Relaxed structures from a DFT study of Cr on Hf's site in HfZrO4 (Pc)

They can include metastable forms and reference structures, such as a clean host or a free molecule. Learned potentials proposed many of the starting structures, and made any amorphous part.

A periodic cell (CrHf23O96Zr24, charge -2, net moment 4 μB), relaxed in DD-r2SCAN (20.5% exact exchange):
144
Lattice="-5.2573 -10.0683 5.0593 -5.2122 5.0342 -10.1186 5.2723 -5.0342 -10.1186" pbc="T T T"
Zr -0.118 -1.225 -17.65
O -1.47 -4.984 -16.548
O -1.355 0.218 -16.43
O -0.701 -2.158 -15.895
Hf -2.404 -6.185 -15.185
Hf -2.377 -1.19 -15.181
Cr 0.271 -3.741 -15.052
O -1.214 -4.811 -13.96
O -3.813 -5.231 -13.923
O -3.804 -0.188 -13.931
O -1.184 0.208 -13.921
O -4.518 -7.903 -13.353
O -1.89 -7.183 -13.36
O -4.515 -2.877 -13.367
O -1.91 -2.126 -13.326
O 0.738 -2.876 -12.984
Zr -0.12 -6.14 -12.715
Zr -2.724 -3.864 -12.683
Zr -2.747 1.17 -12.663
Zr -2.736 -8.878 -12.64
Zr -5.352 -6.204 -12.635
Zr 2.49 -3.863 -12.629
Zr -0.134 -1.172 -12.604
O -3.989 -10.239 -11.372
O -1.374 -9.883 -11.373
O 1.272 -5.255 -11.371
O -3.968 -5.212 -11.378
O -1.344 -4.824 -11.395
O 3.892 -4.846 -11.367
O -3.986 -0.189 -11.4
O -1.374 0.205 -11.363
O -3.305 -7.88 -10.814
O -5.908 -7.196 -10.8
O -0.682 -7.202 -10.835
O -3.289 -2.855 -10.812
O -5.919 -2.179 -10.846
O -3.304 2.185 -10.849
O 2.013 -2.918 -10.671
O -0.669 -2.131 -10.724
Hf -2.436 -11.258 -10.122
Hf -5.046 -8.903 -10.114
Hf 0.192 -8.884 -10.121
Hf -2.401 -6.193 -10.129
Hf 2.828 -6.206 -10.115
Hf 0.221 -3.853 -10.133
Hf -5.025 -3.848 -10.106
Hf -2.427 -1.163 -10.1
Hf -5.038 1.167 -10.138
O -3.818 -10.274 -8.851
O -1.192 -9.874 -8.855
O -3.798 -5.225 -8.857
O 1.431 -5.232 -8.859
O -6.412 -4.856 -8.856
O -1.179 -4.839 -8.873
O -3.822 -0.162 -8.897
O -6.425 0.195 -8.897
O 4.063 -4.857 -8.845
O -1.188 0.189 -8.844
O -7.144 -2.192 -8.351
O -1.918 -12.23 -8.303
O -4.538 -7.922 -8.288
O 0.688 -7.912 -8.305
O -7.155 -7.191 -8.297
O -1.921 -7.191 -8.306
O 3.319 -7.2 -8.307
O -4.532 -2.874 -8.289
O 0.694 -2.891 -8.264
O -1.929 -2.144 -8.271
O -4.525 2.174 -8.346
Zr -0.146 -11.248 -7.588
Zr -2.761 -8.896 -7.585
Zr 2.485 -8.906 -7.582
Zr -5.379 -6.216 -7.582
Zr -0.135 -6.208 -7.598
Zr 2.484 -3.861 -7.596
Zr -7.99 -3.847 -7.578
Zr -2.764 -3.846 -7.575
Zr -0.141 -1.176 -7.577
Zr -5.375 -1.138 -7.55
Zr -2.802 1.16 -7.542
O -3.862 -0.349 -6.406
O -3.994 -10.262 -6.292
O 1.184 -10.246 -6.315
O -1.399 -9.882 -6.312
O -9.247 -5.229 -6.311
O -4.004 -5.236 -6.317
O 1.246 -5.226 -6.327
O -6.628 -4.86 -6.311
O -1.374 -4.851 -6.331
O -1.334 0.221 -6.304
O -0.69 -12.243 -5.751
O -3.322 -7.891 -5.76
O 1.909 -7.9 -5.756
O -5.935 -7.215 -5.752
O -0.707 -7.21 -5.773
O -8.565 -2.856 -5.772
O 1.932 -2.858 -5.754
O -5.935 -2.205 -5.757
O -0.697 -2.17 -5.76
O -3.331 2.191 -5.781
O -3.283 -2.918 -5.708
Hf 0.172 -8.896 -5.063
Hf -2.438 -6.198 -5.065
Hf 0.19 -3.863 -5.072
Hf -2.454 -1.145 -5.07
Hf 0.19 -13.944 -5.047
Hf -2.427 -11.245 -5.033
Hf -5.061 -8.902 -5.042
Hf -7.681 -6.215 -5.042
Hf -5.05 -3.864 -5.046
O -3.82 -10.259 -3.784
O -1.203 -9.878 -3.791
O -9.042 -5.204 -3.795
O -3.821 -5.233 -3.791
O -6.433 -4.847 -3.79
O -1.204 -4.841 -3.818
O -3.824 -0.161 -3.807
O -1.193 0.183 -3.798
O -1.923 -7.197 -3.258
O 0.692 -2.874 -3.255
O -1.921 -12.208 -3.196
O -4.542 -7.913 -3.237
O -7.162 -7.201 -3.234
O -4.553 -2.863 -3.236
O -1.934 -2.149 -3.219
Zr -2.768 -8.889 -2.519
Zr -5.401 -6.218 -2.518
Zr -0.149 -6.208 -2.547
Zr -2.783 -3.841 -2.53
Zr -0.154 -1.177 -2.527
O -3.998 -10.263 -1.251
O -1.384 -9.87 -1.25
O -4.025 -5.217 -1.256
O -1.395 -4.851 -1.285
O -3.336 -7.884 -0.717
O -5.945 -7.201 -0.685
O -3.324 -2.874 -0.685
O -0.717 -2.18 -0.717
Hf -2.44 -11.237 0.004
Hf -5.066 -8.901 0.005
Hf -2.441 -6.198 -0.002
O -3.823 -10.249 1.263
O -3.838 -5.235 1.261
O -4.566 -7.912 1.824

A periodic cell (CrHf23O96Zr24, net moment 2 μB), relaxed in r2SCAN:
144
Lattice="-5.2808 -10.1022 5.078 -5.2348 5.0511 -10.1561 5.2962 -5.0511 -10.1561" pbc="T T T"
Zr -0.113 -1.195 -17.776
O -1.359 0.176 -16.487
O -1.5 -5.017 -16.388
O -0.696 -2.244 -15.981
Hf 0.201 -3.889 -15.209
Hf -2.416 -1.178 -15.232
Cr -2.244 -6.357 -15.12
O -3.737 -5.305 -14.083
O -1.146 -4.925 -13.966
O -3.794 -0.199 -13.959
O -1.164 0.183 -13.963
O -1.886 -7.218 -13.488
O -4.533 -7.958 -13.378
O -4.527 -2.922 -13.406
O 0.715 -2.902 -13.414
O -1.893 -2.201 -13.44
Zr -2.746 -3.93 -12.76
Zr -2.747 -8.932 -12.68
Zr -5.364 -6.231 -12.721
Zr -0.081 -6.238 -12.684
Zr 2.526 -3.87 -12.683
Zr -0.129 -1.191 -12.686
Zr -2.756 1.186 -12.691
O -3.995 -5.248 -11.454
O -4.011 -10.294 -11.413
O -1.379 -9.931 -11.413
O 1.254 -5.239 -11.403
O -1.37 -4.866 -11.423
O 3.883 -4.865 -11.397
O -4.014 -0.18 -11.405
O -1.399 0.187 -11.407
O -3.318 -7.915 -10.87
O -0.709 -7.268 -10.913
O -5.951 -7.241 -10.874
O -3.319 -2.87 -10.879
O 1.937 -2.855 -10.877
O -5.947 -2.191 -10.871
O -0.691 -2.187 -10.858
O -3.345 2.228 -10.888
Hf -2.437 -11.284 -10.151
Hf -5.066 -8.927 -10.16
Hf 0.214 -8.933 -10.163
Hf -2.42 -6.226 -10.163
Hf -5.045 -3.875 -10.173
Hf 0.201 -3.872 -10.154
Hf -2.441 -1.189 -10.153
Hf 2.836 -6.237 -10.137
Hf -5.064 1.167 -10.137
O -3.819 -10.298 -8.886
O -1.184 -9.9 -8.894
O -3.813 -5.239 -8.91
O 1.463 -5.219 -8.884
O -6.442 -4.852 -8.884
O -1.174 -4.868 -8.893
O 4.1 -4.851 -8.889
O -3.815 -0.192 -8.879
O -1.182 0.186 -8.879
O -6.44 0.203 -8.827
O 0.73 -7.901 -8.394
O -1.919 -7.218 -8.35
O -7.175 -2.175 -8.362
O -1.935 -12.278 -8.347
O -4.559 -7.93 -8.348
O -7.18 -7.218 -8.343
O 3.342 -7.218 -8.332
O -4.56 -2.884 -8.335
O 0.718 -2.87 -8.341
O -1.92 -2.172 -8.334
O -4.537 2.176 -8.347
Zr -0.146 -11.266 -7.621
Zr -2.777 -8.917 -7.616
Zr 2.469 -8.948 -7.564
Zr -5.4 -6.237 -7.618
Zr -0.126 -6.239 -7.614
Zr -7.998 -3.851 -7.616
Zr -2.769 -3.87 -7.619
Zr 2.499 -3.861 -7.604
Zr -5.429 -1.204 -7.573
Zr -0.137 -1.179 -7.607
Zr -2.776 1.177 -7.602
O 1.07 -10.127 -6.467
O -4.062 -10.284 -6.329
O -1.474 -9.932 -6.33
O -4.023 -5.24 -6.345
O 1.233 -5.227 -6.33
O -9.283 -5.117 -6.308
O -6.661 -4.857 -6.323
O -1.398 -4.857 -6.331
O -4.066 -0.172 -6.324
O -1.403 0.184 -6.319
O -0.702 -12.287 -5.788
O -3.355 -7.903 -5.791
O 1.908 -7.877 -5.79
O -0.718 -7.253 -5.812
O -5.978 -7.241 -5.79
O 1.93 -2.855 -5.783
O -3.348 -2.848 -5.796
O -0.705 -2.196 -5.789
O -3.347 2.189 -5.781
O -8.522 -2.634 -5.704
O -5.979 -2.213 -5.747
Hf -2.468 -11.277 -5.074
Hf -5.09 -8.927 -5.073
Hf 0.177 -8.944 -5.09
Hf -7.707 -6.223 -5.064
Hf -2.438 -6.234 -5.083
Hf -5.065 -3.897 -5.065
Hf 0.186 -3.875 -5.069
Hf -2.435 -1.183 -5.064
Hf 0.176 -13.932 -5.036
O -3.827 -10.287 -3.802
O -1.191 -9.921 -3.812
O -9.079 -5.234 -3.8
O -3.819 -5.248 -3.817
O -6.452 -4.869 -3.8
O -1.184 -4.874 -3.8
O -3.805 -0.194 -3.801
O -1.172 0.182 -3.793
O -1.923 -12.278 -3.268
O -4.563 -7.938 -3.256
O -7.196 -7.229 -3.262
O -1.923 -7.228 -3.265
O -4.55 -2.892 -3.265
O 0.7 -2.874 -3.261
O -1.911 -2.17 -3.258
Zr -2.776 -8.92 -2.53
Zr -0.133 -6.257 -2.531
Zr -5.409 -6.245 -2.528
Zr -2.768 -3.874 -2.538
Zr -0.13 -1.17 -2.503
O -1.393 -9.913 -1.259
O -4.032 -5.238 -1.272
O -4.04 -10.286 -1.242
O -1.399 -4.857 -1.234
O -3.347 -7.905 -0.705
O -5.979 -7.248 -0.697
O -3.352 -2.849 -0.739
O -0.707 -2.181 -0.695
Hf -2.449 -11.274 0
Hf -5.082 -8.924 0.025
Hf -2.454 -6.222 0.003
O -3.836 -5.239 1.234
O -3.82 -10.286 1.29
O -4.562 -7.931 1.851

A periodic cell (CrHf23O96Zr24, charge -1, net moment 3 μB), relaxed in r2SCAN:
144
Lattice="-5.2808 -10.1022 5.078 -5.2348 5.0511 -10.1561 5.2962 -5.0511 -10.1561" pbc="T T T"
Zr -0.107 -1.163 -17.761
O -1.361 -4.862 -16.489
O -1.43 0.179 -16.483
O -0.683 -2.178 -15.933
Hf -2.403 -6.227 -15.219
Hf 0.257 -3.823 -15.215
Hf -2.431 -1.177 -15.231
O -3.789 -5.223 -13.966
O -1.157 -4.854 -13.967
O -3.8 -0.186 -13.959
O -1.163 0.188 -13.968
O -4.529 -7.905 -13.457
O -1.906 -7.218 -13.404
O -4.535 -2.875 -13.416
O 0.718 -2.913 -13.367
O -1.903 -2.163 -13.412
Zr -2.756 -8.957 -12.652
Zr -5.376 -6.24 -12.694
Zr -0.128 -6.237 -12.695
Zr -2.744 -3.862 -12.688
Zr 2.512 -3.892 -12.674
Zr -0.1 -1.179 -12.716
Zr -2.745 1.182 -12.69
O -4.146 -10.146 -11.528
O -1.38 -9.912 -11.411
O -4.011 -5.227 -11.412
O 1.253 -5.247 -11.402
O -1.375 -4.859 -11.409
O 3.893 -4.875 -11.406
O -4.002 -0.188 -11.401
O -1.365 0.193 -11.414
O -3.327 -7.882 -10.858
O -5.959 -7.247 -10.879
O -0.683 -7.239 -10.857
O -3.316 -2.852 -10.854
O -5.951 -2.19 -10.866
O -0.682 -2.183 -10.859
O -3.32 2.196 -10.872
O 1.951 -2.874 -10.836
Hf 0.176 -8.953 -10.167
Hf -5.06 -8.946 -10.168
Hf -2.424 -6.228 -10.153
Hf -5.058 -3.872 -10.154
Hf 0.199 -3.874 -10.152
Hf 2.83 -6.237 -10.148
Hf -2.421 -1.159 -10.142
Hf -5.048 1.176 -10.138
Cr -2.253 -11.376 -9.952
O -3.777 -10.344 -8.965
O -1.18 -9.979 -8.902
O 1.445 -5.25 -8.881
O -3.812 -5.247 -8.885
O -6.438 -4.87 -8.893
O -1.181 -4.866 -8.88
O 4.082 -4.852 -8.886
O -3.8 -0.172 -8.863
O -6.439 0.186 -8.886
O -1.17 0.191 -8.883
O -1.918 -12.293 -8.282
O -4.547 -7.965 -8.326
O 0.686 -7.963 -8.33
O -7.18 -7.222 -8.343
O -1.921 -7.242 -8.343
O 3.322 -7.223 -8.339
O -4.554 -2.88 -8.333
O 0.7 -2.885 -8.332
O -7.174 -2.167 -8.339
O -1.922 -2.168 -8.333
O -4.557 2.176 -8.325
Zr -2.771 -8.974 -7.667
Zr -0.115 -11.298 -7.603
Zr 2.498 -8.926 -7.614
Zr -0.142 -6.251 -7.611
Zr -5.389 -6.25 -7.619
Zr -8.023 -3.87 -7.623
Zr -2.769 -3.869 -7.611
Zr 2.487 -3.867 -7.615
Zr -5.388 -1.168 -7.598
Zr -0.138 -1.177 -7.617
Zr -2.768 1.247 -7.548
O -4.014 -10.299 -6.357
O -9.281 -5.239 -6.351
O 1.244 -10.294 -6.327
O -1.384 -9.911 -6.345
O -4.028 -5.242 -6.333
O 1.21 -5.237 -6.329
O -6.649 -4.862 -6.342
O -1.41 -4.87 -6.33
O -4.022 -0.156 -6.311
O -1.386 0.186 -6.325
O -0.701 -12.295 -5.781
O -3.333 -7.924 -5.787
O 1.92 -7.909 -5.796
O -5.964 -7.245 -5.797
O -0.704 -7.238 -5.772
O -8.594 -2.854 -5.807
O -3.341 -2.853 -5.789
O 1.916 -2.856 -5.784
O -5.961 -2.189 -5.779
O -0.711 -2.194 -5.787
O -3.309 2.262 -5.739
Hf 0.204 -13.981 -5.075
Hf -2.436 -11.279 -5.081
Hf -5.07 -8.925 -5.078
Hf 0.187 -8.929 -5.078
Hf -7.703 -6.218 -5.088
Hf -2.456 -6.24 -5.075
Hf -5.077 -3.884 -5.071
Hf 0.177 -3.877 -5.076
Hf -2.444 -1.173 -5.07
O -3.825 -10.291 -3.823
O -1.192 -9.915 -3.814
O -9.087 -5.243 -3.843
O -3.832 -5.242 -3.807
O -6.463 -4.865 -3.816
O -1.197 -4.864 -3.806
O -3.821 -0.2 -3.797
O -1.19 0.18 -3.804
O -1.944 -12.262 -3.253
O -7.197 -7.217 -3.282
O -4.566 -2.887 -3.257
O 0.698 -2.888 -3.256
O -1.933 -2.175 -3.256
O -4.577 -7.933 -3.242
O -1.936 -7.217 -3.25
Zr -2.789 -8.917 -2.538
Zr -5.457 -6.224 -2.497
Zr -0.148 -6.229 -2.532
Zr -2.787 -3.875 -2.531
Zr -0.145 -1.189 -2.531
O -4.04 -10.29 -1.264
O -1.409 -9.906 -1.258
O -4.034 -5.248 -1.253
O -1.402 -4.862 -1.252
O -3.353 -7.914 -0.701
O -5.994 -7.235 -0.659
O -3.359 -2.87 -0.705
O -0.716 -2.195 -0.699
Hf -2.455 -11.278 -0.009
Hf -5.095 -8.929 0.005
Hf -2.454 -6.226 0.003
O -3.838 -10.298 1.259
O -3.839 -5.251 1.269
O -4.578 -7.949 1.822

A periodic cell (CrHf23O96Zr24, charge -2, net moment 4 μB), relaxed in r2SCAN:
144
Lattice="-5.2808 -10.1022 5.078 -5.2348 5.0511 -10.1561 5.2962 -5.0511 -10.1561" pbc="T T T"
Zr -0.115 -1.232 -17.716
O -1.479 -5.001 -16.608
O -1.362 0.213 -16.487
O -0.695 -2.176 -15.944
Hf -2.413 -6.206 -15.245
Hf -2.384 -1.196 -15.239
Cr 0.287 -3.74 -15.095
O -3.822 -5.251 -13.975
O -1.206 -4.815 -14.02
O -3.816 -0.192 -13.985
O -1.185 0.212 -13.973
O -4.539 -7.931 -13.404
O -1.901 -7.2 -13.41
O -4.538 -2.889 -13.417
O -1.921 -2.129 -13.375
O 0.735 -2.89 -13.035
Zr -0.119 -6.157 -12.769
Zr -2.745 -8.907 -12.689
Zr -5.373 -6.225 -12.683
Zr -2.735 -3.876 -12.734
Zr 2.504 -3.875 -12.679
Zr -0.134 -1.174 -12.65
Zr -2.758 1.173 -12.713
O -4.009 -10.274 -11.41
O -1.384 -9.915 -11.411
O 1.276 -5.275 -11.413
O -3.988 -5.229 -11.416
O 3.906 -4.86 -11.405
O -1.352 -4.84 -11.438
O -4.007 -0.191 -11.441
O -1.383 0.206 -11.402
O -3.32 -7.903 -10.852
O -0.686 -7.23 -10.873
O -5.945 -2.189 -10.885
O -3.319 2.195 -10.888
O -5.935 -7.225 -10.839
O -3.304 -2.862 -10.849
O -0.673 -2.142 -10.761
O 2.02 -2.923 -10.711
Hf -2.446 -11.296 -10.161
Hf -5.067 -8.933 -10.153
Hf 0.193 -8.913 -10.161
Hf -2.409 -6.214 -10.17
Hf 2.843 -6.228 -10.155
Hf 0.225 -3.867 -10.175
Hf -5.058 1.17 -10.18
Hf -5.046 -3.859 -10.145
Hf -2.436 -1.168 -10.14
O -3.83 -10.311 -8.882
O -1.193 -9.905 -8.888
O 1.443 -5.252 -8.894
O -3.809 -5.245 -8.889
O -6.435 -4.87 -8.888
O -1.179 -4.852 -8.908
O 4.087 -4.872 -8.877
O -3.834 -0.164 -8.931
O -6.448 0.199 -8.931
O -1.188 0.192 -8.876
O -7.179 -2.199 -8.385
O -4.549 2.179 -8.379
O -1.932 -12.268 -8.333
O -4.562 -7.951 -8.319
O 0.687 -7.942 -8.336
O -7.191 -7.213 -8.328
O -1.932 -7.213 -8.338
O 3.331 -7.221 -8.336
O -4.556 -2.885 -8.32
O 0.696 -2.903 -8.296
O -1.94 -2.149 -8.302
Zr -0.146 -11.286 -7.618
Zr -2.771 -8.926 -7.615
Zr 2.496 -8.937 -7.614
Zr -5.402 -6.237 -7.612
Zr -0.134 -6.228 -7.63
Zr -8.024 -3.86 -7.608
Zr -2.775 -3.859 -7.606
Zr 2.498 -3.876 -7.627
Zr -0.139 -1.181 -7.609
Zr -5.397 -1.139 -7.579
Zr -2.815 1.161 -7.572
O -1.383 -4.868 -6.353
O -3.878 -0.357 -6.427
O -4.014 -10.297 -6.31
O 1.186 -10.281 -6.335
O -1.408 -9.914 -6.332
O -4.025 -5.255 -6.336
O -9.292 -5.247 -6.33
O 1.249 -5.245 -6.349
O -6.661 -4.877 -6.331
O -1.342 0.222 -6.325
O -0.693 -12.288 -5.77
O -3.337 -7.914 -5.779
O 1.919 -7.925 -5.775
O -5.961 -7.242 -5.77
O -0.71 -7.236 -5.792
O -8.603 -2.862 -5.792
O 1.941 -2.866 -5.773
O -5.961 -2.214 -5.775
O -0.7 -2.181 -5.78
O -3.352 2.195 -5.795
O -3.296 -2.927 -5.725
Hf 0.193 -13.991 -5.068
Hf -2.435 -11.283 -5.053
Hf -5.082 -8.931 -5.062
Hf 0.174 -8.925 -5.084
Hf -7.714 -6.236 -5.062
Hf -2.448 -6.218 -5.087
Hf -5.07 -3.877 -5.067
Hf 0.193 -3.877 -5.095
Hf -2.461 -1.149 -5.094
O -3.831 -10.296 -3.796
O -1.202 -9.909 -3.805
O -3.833 -5.253 -3.804
O -9.078 -5.224 -3.807
O -6.457 -4.859 -3.803
O -1.206 -4.854 -3.832
O -3.842 -0.156 -3.83
O -1.195 0.186 -3.813
O -1.936 -7.22 -3.272
O 0.69 -2.886 -3.269
O -1.932 -12.248 -3.208
O -4.567 -7.942 -3.248
O -7.199 -7.223 -3.245
O -4.577 -2.873 -3.249
O -1.95 -2.151 -3.23
Zr -0.15 -6.228 -2.56
Zr -2.779 -8.919 -2.53
Zr -5.425 -6.239 -2.529
Zr -2.796 -3.854 -2.542
Zr -0.154 -1.181 -2.539
O -4.018 -10.299 -1.251
O -1.393 -9.903 -1.251
O -4.048 -5.234 -1.257
O -1.405 -4.867 -1.287
O -3.353 -7.907 -0.718
O -5.976 -7.229 -0.685
O -3.339 -2.881 -0.683
O -0.721 -2.191 -0.718
Hf -2.45 -11.275 0.002
Hf -5.087 -8.932 0.002
Hf -2.451 -6.219 -0.004
O -3.836 -10.287 1.269
O -3.851 -5.256 1.266
O -4.592 -7.942 1.83
